Relaxed structures: F-43m CdSe(100) on Pnma Sb2Se3(100)

8 cells of CdSe(100) on 3 of Sb2Se3(100), with [001] along [001]; the film is strained by −2.0% and −4.8% in the plane and +4.9% along its normal. The learned potential PET-MAD placed the film on the substrate, for up to three pairs of terminations. DFT then relaxed up to 6 Å on each side of the interface, with the rest of the substrate held and the rest of the film rigid, and the same atoms of each slab alone.

The strained slab of F-43m CdSe(100) alone (64 Cd and 64 Se atoms), relaxed in r2SCAN+rVV10:
128
Lattice="0 11.6356 0 -11.9745 0 0 0 0 35.84" pbc="T T F"
Cd -10.27 3.814 6.503
Cd -4.281 3.815 6.503
Cd -10.269 9.634 6.503
Cd -4.281 9.634 6.503
Se -6.018 2.105 6.669
Se -0.031 2.104 6.668
Se -8.537 5.526 6.673
Se -2.549 5.527 6.674
Se -6.016 7.924 6.668
Se -0.03 7.923 6.668
Se -8.536 11.345 6.673
Se -2.548 11.346 6.673
Cd -10.276 0.904 8.318
Cd -4.289 0.905 8.318
Cd -7.281 3.811 8.286
Cd -1.294 3.811 8.286
Cd -10.277 6.722 8.318
Cd -4.289 6.723 8.318
Cd -7.281 9.629 8.286
Cd -1.294 9.629 8.285
Se -8.782 2.373 9.921
Se -2.794 2.373 9.921
Se -11.769 5.251 9.922
Se -5.781 5.251 9.921
Se -8.781 8.191 9.921
Se -2.794 8.191 9.921
Se -11.769 11.069 9.922
Se -5.781 11.069 9.922
Cd -7.277 0.907 11.513
Cd -1.29 0.907 11.513
Cd -10.271 3.816 11.513
Cd -4.284 3.816 11.513
Cd -7.277 6.725 11.513
Cd -1.29 6.725 11.513
Cd -10.271 9.634 11.513
Cd -4.284 9.634 11.513
Se -11.768 2.362 13.115
Se -5.781 2.362 13.115
Se -8.774 5.271 13.115
Se -2.787 5.271 13.115
Se -11.768 8.179 13.115
Se -5.781 8.179 13.115
Se -8.774 11.088 13.115
Se -2.787 11.088 13.115
Cd -10.271 0.907 14.717
Cd -4.284 0.907 14.717
Cd -7.277 3.816 14.717
Cd -1.29 3.816 14.717
Cd -10.271 6.725 14.717
Cd -4.284 6.725 14.717
Cd -7.277 9.634 14.717
Cd -1.29 9.634 14.717
Se -8.774 2.362 16.319
Se -2.787 2.362 16.319
Se -11.768 5.271 16.319
Se -5.781 5.271 16.319
Se -8.774 8.179 16.319
Se -2.787 8.179 16.319
Se -11.768 11.088 16.319
Se -5.781 11.088 16.319
Cd -7.277 0.907 17.921
Cd -1.29 0.907 17.921
Cd -10.271 3.816 17.921
Cd -4.284 3.816 17.921
Cd -7.277 6.725 17.921
Cd -1.29 6.725 17.921
Cd -10.271 9.634 17.921
Cd -4.284 9.634 17.921
Se -11.768 2.362 19.523
Se -5.781 2.362 19.523
Se -8.774 5.271 19.523
Se -2.787 5.271 19.523
Se -11.768 8.179 19.523
Se -5.781 8.179 19.523
Se -8.774 11.088 19.523
Se -2.787 11.088 19.523
Cd -10.271 0.907 21.125
Cd -4.284 0.907 21.125
Cd -7.277 3.816 21.125
Cd -1.29 3.816 21.125
Cd -10.271 6.725 21.125
Cd -4.284 6.725 21.125
Cd -7.277 9.634 21.125
Cd -1.29 9.634 21.125
Se -8.774 2.362 22.727
Se -2.787 2.362 22.727
Se -11.768 5.271 22.727
Se -5.781 5.271 22.727
Se -8.774 8.179 22.727
Se -2.787 8.179 22.727
Se -11.768 11.088 22.727
Se -5.781 11.088 22.727
Cd -7.277 0.907 24.329
Cd -1.29 0.907 24.329
Cd -10.271 3.816 24.329
Cd -4.284 3.816 24.329
Cd -7.277 6.725 24.329
Cd -1.29 6.725 24.329
Cd -10.271 9.634 24.329
Cd -4.284 9.634 24.329
Se -11.771 2.348 25.922
Se -5.784 2.348 25.922
Se -8.773 5.287 25.923
Se -2.786 5.287 25.923
Se -11.771 8.166 25.922
Se -5.784 8.166 25.922
Se -8.773 11.105 25.923
Se -2.786 11.105 25.923
Cd -7.276 3.819 27.522
Cd -1.289 3.819 27.522
Cd -7.276 9.636 27.522
Cd -1.289 9.636 27.522
Cd -10.271 0.908 27.556
Cd -4.284 0.908 27.556
Cd -10.271 6.725 27.556
Cd -4.284 6.725 27.556
Se -9.012 2.621 29.168
Se -3.024 2.621 29.168
Se -11.532 5.016 29.173
Se -5.545 5.016 29.173
Se -9.012 8.438 29.168
Se -3.024 8.438 29.168
Se -11.532 10.834 29.173
Se -5.545 10.834 29.173
Cd -7.284 0.906 29.337
Cd -1.297 0.906 29.337
Cd -7.284 6.724 29.337
Cd -1.297 6.724 29.337

The interface (64 Cd, 48 Sb and 136 Se atoms), relaxed in r2SCAN+rVV10:
248
Lattice="0 11.6356 0 -11.9745 0 0 0 0 64" pbc="T T F"
Se -10.981 2.22 7.026
Se -6.989 2.22 7.026
Se -2.998 2.22 7.026
Se -8.986 5.281 7.843
Se -4.995 5.281 7.843
Se -1.004 5.281 7.843
Sb -8.989 0.526 7.898
Sb -4.997 0.526 7.898
Sb -1.006 0.526 7.898
Se -10.977 10.084 9.022
Se -6.986 10.084 9.022
Se -2.994 10.084 9.022
Sb -10.982 4.043 9.088
Sb -6.991 4.043 9.088
Sb -2.999 4.043 9.088
Sb -8.986 7.879 10.005
Sb -4.995 7.879 10.005
Sb -1.004 7.879 10.005
Se -8.983 1.492 10.276
Se -4.991 1.492 10.276
Se -1 1.492 10.276
Se -10.981 6.416 11.107
Se -6.989 6.416 11.107
Se -2.998 6.416 11.107
Sb -10.982 11.212 11.351
Sb -6.99 11.212 11.351
Sb -2.999 11.212 11.351
Se -8.981 9.385 12.176
Se -4.989 9.385 12.176
Se -0.998 9.385 12.176
Se -10.977 3.567 13.13
Se -6.985 3.567 13.13
Se -2.994 3.567 13.13
Sb -8.981 5.378 13.909
Sb -4.989 5.378 13.909
Sb -0.998 5.378 13.909
Se -8.981 0.633 14.121
Se -4.989 0.633 14.121
Se -0.998 0.633 14.121
Se -10.977 7.304 15.011
Se -6.985 7.304 15.011
Se -2.994 7.304 15.011
Sb -10.977 1.996 15.291
Sb -6.985 1.996 15.291
Sb -2.994 1.996 15.291
Sb -8.981 9.64 16.011
Sb -4.989 9.64 16.011
Sb -0.998 9.64 16.011
Se -8.981 4.331 16.291
Se -4.989 4.331 16.291
Se -0.998 4.331 16.291
Se -10.977 11.002 17.181
Se -6.985 11.002 17.181
Se -2.994 11.002 17.181
Sb -10.977 6.258 17.393
Sb -6.985 6.258 17.393
Sb -2.994 6.258 17.393
Se -8.981 8.068 18.172
Se -4.989 8.068 18.172
Se -0.998 8.068 18.172
Se -10.977 2.251 19.127
Se -6.985 2.251 19.127
Se -2.994 2.251 19.127
Sb -8.981 0.44 19.906
Sb -4.989 0.44 19.906
Sb -0.998 0.44 19.906
Se -8.981 5.184 20.118
Se -4.989 5.184 20.118
Se -0.998 5.184 20.118
Se -10.977 10.149 21.008
Se -6.985 10.149 21.008
Se -2.994 10.149 21.008
Sb -10.977 3.822 21.288
Sb -6.985 3.822 21.288
Sb -2.994 3.822 21.288
Sb -8.981 7.814 22.007
Sb -4.989 7.814 22.007
Sb -0.998 7.814 22.007
Se -8.981 1.487 22.288
Se -4.989 1.487 22.288
Se -0.998 1.487 22.288
Se -10.977 6.451 23.177
Se -6.985 6.451 23.177
Se -2.994 6.451 23.177
Sb -10.977 11.196 23.389
Sb -6.985 11.196 23.389
Sb -2.994 11.196 23.389
Se -8.981 9.385 24.169
Se -4.989 9.385 24.169
Se -0.998 9.385 24.169
Se -10.864 3.572 25.134
Se -3.004 3.606 25.162
Se -6.926 3.568 25.283
Sb -8.933 5.42 25.912
Sb -4.86 5.561 26.003
Sb -0.956 5.614 25.964
Se -4.999 0.61 26.201
Se -0.944 0.611 26.233
Se -8.898 0.568 26.27
Se -2.897 7.383 26.831
Se -10.952 7.393 26.876
Se -6.931 7.251 27.191
Sb -10.99 2.124 27.305
Sb -2.811 2.163 27.322
Sb -6.959 2.005 27.375
Sb -4.913 10.004 27.794
Sb -8.964 9.958 28.081
Se -0.955 4.231 28.25
Se -9.03 4.396 28.325
Se -4.823 4.43 28.393
Sb -0.959 9.716 28.444
Sb -10.81 6.226 29.31
Se -6.834 10.968 29.333
Sb -2.936 6.209 29.427
Se -3.102 11.056 29.357
Se -10.884 11.12 29.465
Sb -6.875 6.23 29.559
Se -8.939 7.991 30.228
Se -4.913 7.878 30.38
Se -0.942 8.184 30.631
Se -8.45 1.38 31.306
Se -1.26 1.038 31.395
Se -3.04 4.588 31.658
Se -10.138 4.729 31.685
Cd -1.429 10.191 32.431
Cd -10.774 1.291 32.603
Cd -7.897 3.617 32.806
Cd -0.683 4.634 32.849
Cd -4.252 6.712 32.787
Cd -9.731 7.179 32.774
Cd -7.44 11.131 32.759
Cd -3.268 1.813 32.893
Se -5.366 0.489 34.108
Se -6.092 5.347 34.134
Se -3.04 8.712 34.085
Se -8.236 8.939 34.103
Se -11.7 11.111 34.341
Se -11.621 6.423 34.488
Se -9.3 2.566 34.717
Se -2.107 3.202 34.741
Cd -4.199 4.37 35.849
Cd -4.29 10.334 35.827
Cd -0.897 1.189 35.943
Cd -7.172 1.541 35.881
Cd -10.369 4.618 35.934
Cd -7.06 7.192 35.852
Cd -1.486 7.614 35.938
Cd -9.935 9.992 35.91
Se -8.67 0.037 37.495
Se -2.683 0.037 37.495
Se -11.664 2.946 37.495
Se -5.676 2.946 37.495
Se -8.67 5.855 37.495
Se -2.683 5.855 37.495
Se -11.664 8.763 37.495
Se -5.676 8.763 37.495
Cd -10.167 1.491 39.097
Cd -4.179 1.491 39.097
Cd -7.173 4.4 39.097
Cd -1.186 4.4 39.097
Cd -10.167 7.309 39.097
Cd -4.179 7.309 39.097
Cd -7.173 10.218 39.097
Cd -1.186 10.218 39.097
Se -11.664 0.037 40.699
Se -5.676 0.037 40.699
Se -8.67 2.946 40.699
Se -2.683 2.946 40.699
Se -11.664 5.855 40.699
Se -5.676 5.855 40.699
Se -8.67 8.763 40.699
Se -2.683 8.763 40.699
Cd -7.173 1.491 42.301
Cd -1.186 1.491 42.301
Cd -10.167 4.4 42.301
Cd -4.179 4.4 42.301
Cd -7.173 7.309 42.301
Cd -1.186 7.309 42.301
Cd -10.167 10.218 42.301
Cd -4.179 10.218 42.301
Se -8.67 0.037 43.903
Se -2.683 0.037 43.903
Se -11.664 2.946 43.903
Se -5.676 2.946 43.903
Se -8.67 5.855 43.903
Se -2.683 5.855 43.903
Se -11.664 8.763 43.903
Se -5.676 8.763 43.903
Cd -10.167 1.491 45.505
Cd -4.179 1.491 45.505
Cd -7.173 4.4 45.505
Cd -1.186 4.4 45.505
Cd -10.167 7.309 45.505
Cd -4.179 7.309 45.505
Cd -7.173 10.218 45.505
Cd -1.186 10.218 45.505
Se -11.664 0.037 47.107
Se -5.676 0.037 47.107
Se -8.67 2.946 47.107
Se -2.683 2.946 47.107
Se -11.664 5.855 47.107
Se -5.676 5.855 47.107
Se -8.67 8.763 47.107
Se -2.683 8.763 47.107
Cd -7.173 1.491 48.709
Cd -1.186 1.491 48.709
Cd -10.167 4.4 48.709
Cd -4.179 4.4 48.709
Cd -7.173 7.309 48.709
Cd -1.186 7.309 48.709
Cd -10.167 10.218 48.709
Cd -4.179 10.218 48.709
Se -8.67 0.037 50.311
Se -2.683 0.037 50.311
Se -11.664 2.946 50.311
Se -5.676 2.946 50.311
Se -8.67 5.855 50.311
Se -2.683 5.855 50.311
Se -11.664 8.763 50.311
Se -5.676 8.763 50.311
Cd -10.145 1.483 51.911
Cd -4.158 1.483 51.911
Cd -7.186 4.412 51.91
Cd -1.198 4.412 51.91
Cd -10.145 7.3 51.911
Cd -4.158 7.3 51.911
Cd -7.186 10.23 51.91
Cd -1.198 10.23 51.91
Se -11.662 0.042 53.511
Se -5.675 0.042 53.511
Se -8.669 2.95 53.533
Se -2.682 2.95 53.533
Se -11.662 5.86 53.511
Se -5.675 5.86 53.511
Se -8.669 8.768 53.533
Se -2.682 8.768 53.533
Cd -6.837 1.829 55.068
Cd -0.849 1.829 55.068
Cd -10.498 4.072 55.067
Cd -4.51 4.072 55.067
Cd -6.837 7.646 55.068
Cd -0.849 7.646 55.068
Cd -10.498 9.89 55.067
Cd -4.51 9.89 55.067
Se -11.663 2.954 56.965
Se -5.676 2.954 56.965
Se -11.663 8.772 56.965
Se -5.676 8.772 56.965

The strained slab of F-43m CdSe(100) alone (64 Cd and 64 Se atoms), relaxed in r2SCAN+rVV10:
128
Lattice="0 11.6356 0 -11.9745 0 0 0 0 40.32" pbc="T T F"
Se -1.615 0.447 7.201
Se -8.829 0.786 7.193
Se -2.531 5.061 7.193
Se -9.754 5.402 7.205
Cd -11.136 0.581 8.309
Cd -2.491 2.606 8.295
Cd -8.879 3.24 8.29
Cd -0.23 5.261 8.325
Cd -3.796 6.138 9.191
Cd -9.315 7.003 9.194
Cd -2.047 10.49 9.197
Cd -7.558 11.358 9.196
Se -5.337 0.463 10.304
Se -6.01 5.396 10.309
Se -3.117 8.488 10.385
Se -8.236 9.003 10.381
Se -11.438 6.238 10.613
Se -11.889 11.254 10.607
Se -9.19 2.425 10.684
Se -2.155 3.43 10.682
Cd -7.109 1.509 12.021
Cd -4.232 4.357 12.022
Cd -6.954 7.145 12.032
Cd -4.39 10.356 12.034
Cd -1.155 1.466 12.065
Cd -10.183 4.396 12.064
Cd -1.327 7.454 12.079
Cd -10.018 10.05 12.077
Se -8.664 0.022 13.659
Se -2.677 0.022 13.659
Se -11.658 2.931 13.659
Se -5.67 2.931 13.659
Se -8.664 5.84 13.659
Se -2.677 5.84 13.659
Se -11.658 8.749 13.659
Se -5.67 8.749 13.659
Cd -10.161 1.477 15.261
Cd -4.173 1.477 15.261
Cd -7.167 4.386 15.261
Cd -1.18 4.386 15.261
Cd -10.161 7.295 15.261
Cd -4.173 7.295 15.261
Cd -7.167 10.204 15.261
Cd -1.18 10.204 15.261
Se -11.658 0.022 16.863
Se -5.67 0.022 16.863
Se -8.664 2.931 16.863
Se -2.677 2.931 16.863
Se -11.658 5.84 16.863
Se -5.67 5.84 16.863
Se -8.664 8.749 16.863
Se -2.677 8.749 16.863
Cd -7.167 1.477 18.465
Cd -1.18 1.477 18.465
Cd -10.161 4.386 18.465
Cd -4.173 4.386 18.465
Cd -7.167 7.295 18.465
Cd -1.18 7.295 18.465
Cd -10.161 10.204 18.465
Cd -4.173 10.204 18.465
Se -8.664 0.022 20.067
Se -2.677 0.022 20.067
Se -11.658 2.931 20.067
Se -5.67 2.931 20.067
Se -8.664 5.84 20.067
Se -2.677 5.84 20.067
Se -11.658 8.749 20.067
Se -5.67 8.749 20.067
Cd -10.161 1.477 21.669
Cd -4.173 1.477 21.669
Cd -7.167 4.386 21.669
Cd -1.18 4.386 21.669
Cd -10.161 7.295 21.669
Cd -4.173 7.295 21.669
Cd -7.167 10.204 21.669
Cd -1.18 10.204 21.669
Se -11.658 0.022 23.27
Se -5.67 0.022 23.27
Se -8.664 2.931 23.27
Se -2.677 2.931 23.27
Se -11.658 5.84 23.27
Se -5.67 5.84 23.27
Se -8.664 8.749 23.27
Se -2.677 8.749 23.27
Cd -7.167 1.477 24.872
Cd -1.18 1.477 24.872
Cd -10.161 4.386 24.872
Cd -4.173 4.386 24.872
Cd -7.167 7.295 24.872
Cd -1.18 7.295 24.872
Cd -10.161 10.204 24.872
Cd -4.173 10.204 24.872
Se -8.664 0.022 26.474
Se -2.677 0.022 26.474
Se -11.658 2.931 26.474
Se -5.67 2.931 26.474
Se -8.664 5.84 26.474
Se -2.677 5.84 26.474
Se -11.658 8.749 26.474
Se -5.67 8.749 26.474
Cd -10.139 1.468 28.074
Cd -4.152 1.468 28.074
Cd -7.18 4.398 28.073
Cd -1.192 4.398 28.073
Cd -10.139 7.286 28.074
Cd -4.152 7.286 28.074
Cd -7.18 10.216 28.073
Cd -1.192 10.216 28.073
Se -11.656 0.028 29.675
Se -5.669 0.028 29.675
Se -8.663 2.936 29.697
Se -2.676 2.936 29.697
Se -11.656 5.846 29.675
Se -5.669 5.846 29.675
Se -8.663 8.754 29.697
Se -2.676 8.754 29.697
Cd -6.83 1.814 31.231
Cd -0.843 1.814 31.231
Cd -10.491 4.058 31.23
Cd -4.504 4.058 31.23
Cd -6.83 7.632 31.231
Cd -0.843 7.632 31.231
Cd -10.491 9.876 31.23
Cd -4.504 9.876 31.23
Se -11.657 2.94 33.129
Se -5.67 2.94 33.129
Se -11.657 8.757 33.129
Se -5.67 8.757 33.129
